Relaxed surfaces of Hf3K2O8 (C2/m)

Miller indices refer to the conventional cell with roughly a = 23.5 Å, b = 4.1 Å, c = 9.7 Å, beta = 107.3°. A slab's termination, or an adsorbate's site, needn't be the most stable one. Unless it was free, the lattice is the bulk crystal's, which may come from another functional.

A (100) slab (6 Hf, 4 K and 16 O atoms), relaxed in r2SCAN:
26
Lattice="4.0584 0 0 0 9.6524 0 0 0 24.8654" pbc="T T F"
K 2.029 7.317 7.887
O 0.744 5.087 8.338
O 3.315 5.087 8.338
K 2.029 2.913 9.327
O 0 7.81 9.506
Hf 0 5.749 10.14
O 0 1.157 10.534
O 2.029 5.971 10.709
O 0 3.944 11.058
Hf 0 8.936 11.103
O 2.029 8.789 11.696
Hf 0 2.396 12.202
O 0 6.934 12.194
O 2.029 2.116 12.672
Hf 2.029 6.654 12.664
O 0 0.261 13.17
Hf 2.029 0.114 13.762
O 2.029 5.106 13.807
O 0 3.079 14.156
O 2.029 7.892 14.331
Hf 2.029 3.301 14.726
O 2.029 1.239 15.359
K 0 6.137 15.538
O 1.285 3.963 16.528
O 2.773 3.963 16.528
K 0 1.732 16.978
